Crystal record: Sc5Ir2O12 (C2/m)

Sc5Ir2O12 was derived from Gd5Ir2O12 (C2/m; itself a constructed crystal) by replacing Gd by Sc.

Method
We optimised the atoms and lattice with plane-wave PBEsol in our DFT code, keeping the symmetry. We then ran the hybrid HSE06 (our DFT code) on the result. For comparison we relaxed it with the machine-learned potential MACE-MPA-0.

Computing times, on virtual CPUs of a shared AMD EPYC server
Method | k-points | One run
PBEsol (our DFT code) | 6×6×5 | 31 s on 4 CPUs
r2SCAN (VASP) | 6×6×5 | not given
HSE06 (our DFT code) | 6×6×5 | 16 min on 8 CPUs
MACE-MPA-0 | n/a | under 1 s on 1 CPU
One run is the wall time to compute the 19-atom cell from scratch, at fixed geometry with those k-points, plus any analysis of its bands, orbitals and charges, which differs between methods.

HSE06 tends to make a metal's bands too wide and its moments too large, so a GGA is often nearer to measurement. The density of states is a broadened average over interpolated bands, and can be 20% or more from the value at the Fermi level itself.

Structure
The crystal is monoclinic (C2/m). Its primitive cell in POSCAR format:
Sc5Ir2O12
1.0
5.9019 -2.6789 -0.006
5.9019 2.6789 -0.006
-2.0238 0 6.6298
O Sc Ir
12 5 2
Direct
0.9954 0.9954 0.7047
0.0046 0.0046 0.2953
0.5014 0.5014 0.2863
0.4986 0.4986 0.7137
0.9017 0.4025 0.069
0.0983 0.5975 0.931
0.5975 0.0983 0.931
0.4025 0.9017 0.069
0.9107 0.4346 0.5959
0.0893 0.5654 0.4041
0.5654 0.0893 0.4041
0.4346 0.9107 0.5959
0 0 0
0.2942 0.2942 0.1348
0.7058 0.7058 0.8652
0.309 0.309 0.6795
0.691 0.691 0.3205
0.7514 0.2486 0.5
0.2486 0.7514 0.5

Stability
At 0 K, MACE-MPA-0 finds no imaginary vibration at the zone centre.

Properties
Property | PBEsol | HSE06 | MACE-MPA-0
Formation energy (eV/atom) | −2.587 | n/a | −2.673
Volume per atom (Å³) | 11.03 | n/a | 11.54
Bulk modulus (GPa) | n/a | n/a | 147
Density of states within 0.4 eV of E_F (states/eV per atom) | 0.36 | 0.21 | n/a

It has no band gap in PBEsol, and the states at the Fermi level are mainly Ir d and O p. It has none in HSE06 either. r2SCAN in our DFT code has no result, as it didn't converge within the allowed steps.